Relaxed crystal structures

Ni3Pb2Se2 (R-3m), relaxed in PBE:
{"group": "R-3m", "cell": {"a": 5.716, "c": 14.494}, "sites": [["Ni", "9d", 0.5, 0, 0.5], ["Pb", "3a", 0, 0, 0], ["Pb", "3b", 0, 0, 0.5], ["Se", "6c", 0, 0, 0.2776]]}

NiGeSe (Pca21), relaxed in PBE:
{"group": "Pca2_1", "cell": {"a": 5.841, "b": 5.867, "c": 5.825}, "sites": [["Ni", "4a", 0.0008, 0.2516, 0.998], ["Ge", "4a", 0.6262, 0.8789, 0.6234], ["Se", "4a", 0.377, 0.6312, 0.375]]}

NiSnSe (Pca21), relaxed in PBE:
{"group": "Pca2_1", "cell": {"a": 6.121, "b": 6.095, "c": 6.108}, "sites": [["Ni", "4a", 0.9865, 0.2706, 0.001], ["Sn", "4a", 0.6302, 0.8743, 0.6264], ["Se", "4a", 0.3712, 0.6225, 0.3664]]}

NiSiSe (Pca21), relaxed in PBE:
{"group": "Pca2_1", "cell": {"a": 5.711, "b": 5.779, "c": 5.676}, "sites": [["Ni", "4a", 0.0099, 0.2411, 0.997], ["Si", "4a", 0.6213, 0.8815, 0.62], ["Se", "4a", 0.3794, 0.6356, 0.3813]]}

K2Ni3Se4 (Fddd), relaxed in PBE:
{"group": "Fddd", "origin": 1, "cell": {"a": 6.065, "b": 10.592, "c": 27.216}, "sites": [["Ni", "8b", 0, 0, 0.5], ["Ni", "16g", 0, 0, 0.2508], ["K", "16g", 0, 0, 0.0739], ["Se", "32h", 0.0048, 0.3335, 0.0567]]}

NiGeSe (P213), relaxed in PBE:
{"group": "P2_13", "cell": {"a": 5.847}, "sites": [["Ni", "4a", -0.0011, -0.0011, -0.0011], ["Ge", "4a", 0.6222, 0.6222, 0.6222], ["Se", "4a", 0.373, 0.373, 0.373]]}

KNi2Se3 (R-3m), relaxed in PBE:
{"group": "R-3m", "cell": {"a": 7.066, "c": 19.893}, "sites": [["Ni", "3a", 0, 0, 0], ["Ni", "9e", 0.5, 0, 0], ["K", "6c", 0, 0, 0.1978], ["Se", "18h", 0.1715, 0.8285, 0.0592]]}

TlNi2Se3 (R-3m), relaxed in PBE:
{"group": "R-3m", "cell": {"a": 7.062, "c": 18.794}, "sites": [["Ni", "3a", 0, 0, 0], ["Ni", "9e", 0.5, 0, 0], ["Tl", "6c", 0, 0, 0.2171], ["Se", "18h", 0.1703, 0.8297, 0.0633]]}

NiSe (R3m), relaxed in PBE:
{"group": "R3m", "cell": {"a": 10.017, "c": 3.341}, "sites": [["Ni", "9b", 0.9146, 0.0854, 0.475], ["Se", "9b", 0.1131, 0.8869, -0.0062]]}
